Relaxed crystal structures

CeRhAs (Pnma), relaxed in PBE:
{"group": "Pnma", "cell": {"a": 7.592, "b": 4.399, "c": 7.286}, "sites": [["Ce", "4c", -0.0092, 0.25, 0.2288], ["Rh", "4c", 0.2506, 0.25, 0.567], ["As", "4c", 0.2824, 0.25, 0.9092]]}

BaRhTe (P63/mmc), relaxed in PBE:
{"group": "P6_3/mmc", "cell": {"a": 4.549, "c": 9.758}, "sites": [["Ba", "2a", 0, 0, 0], ["Rh", "2c", "1/3", "2/3", 0.25], ["Te", "2d", "1/3", "2/3", 0.75]]}

CaRhTe (P63/mmc), relaxed in PBE:
{"group": "P6_3/mmc", "cell": {"a": 4.44, "c": 8.525}, "sites": [["Ca", "2a", 0, 0, 0], ["Rh", "2c", "1/3", "2/3", 0.25], ["Te", "2d", "1/3", "2/3", 0.75]]}

BaRhBi (P63/mmc), relaxed in PBE:
{"group": "P6_3/mmc", "cell": {"a": 4.671, "c": 9.944}, "sites": [["Ba", "2a", 0, 0, 0], ["Rh", "2c", "1/3", "2/3", 0.25], ["Bi", "2d", "1/3", "2/3", 0.75]]}

La2Rh (Pnma), relaxed in PBE:
{"group": "Pnma", "cell": {"a": 7.338, "b": 5.32, "c": 8.776}, "sites": [["La", "4c", -0.0086, 0.25, 0.1624], ["Rh", "4c", 0.2487, 0.25, 0.5582], ["La", "4c", 0.3683, 0.25, 0.8961]]}

SrLaRh (Pnma), relaxed in PBE:
{"group": "Pnma", "cell": {"a": 8.607, "b": 4.572, "c": 9.192}, "sites": [["Sr", "4c", -0.0224, 0.25, 0.1701], ["Rh", "4c", 0.1986, 0.25, 0.605], ["La", "4c", 0.3468, 0.25, 0.9346]]}

SrCaRh (Pnma), relaxed in PBE:
{"group": "Pnma", "cell": {"a": 7.88, "b": 4.58, "c": 9.303}, "sites": [["Sr", "4c", -0.0246, 0.25, 0.1731], ["Rh", "4c", 0.2313, 0.25, 0.6248], ["Ca", "4c", 0.3541, 0.25, 0.9381]]}

LaRhSb (Pnma), relaxed in PBE:
{"group": "Pnma", "cell": {"a": 7.596, "b": 4.719, "c": 7.926}, "sites": [["La", "4c", -0.0175, 0.25, 0.1968], ["Rh", "4c", 0.1956, 0.25, 0.5846], ["Sb", "4c", 0.3164, 0.25, 0.9112]]}

CeRhBi (Pnma), relaxed in PBE:
{"group": "Pnma", "cell": {"a": 7.94, "b": 5.084, "c": 7.464}, "sites": [["Ce", "4c", -0.0091, 0.25, 0.1996], ["Rh", "4c", 0.2755, 0.25, 0.5201], ["Bi", "4c", 0.3218, 0.25, 0.8948]]}

PrRhBi (Pnma), relaxed in PBE:
{"group": "Pnma", "cell": {"a": 7.556, "b": 4.77, "c": 8.151}, "sites": [["Pr", "4c", -0.0144, 0.25, 0.1962], ["Rh", "4c", 0.2048, 0.25, 0.5831], ["Bi", "4c", 0.3172, 0.25, 0.9106]]}
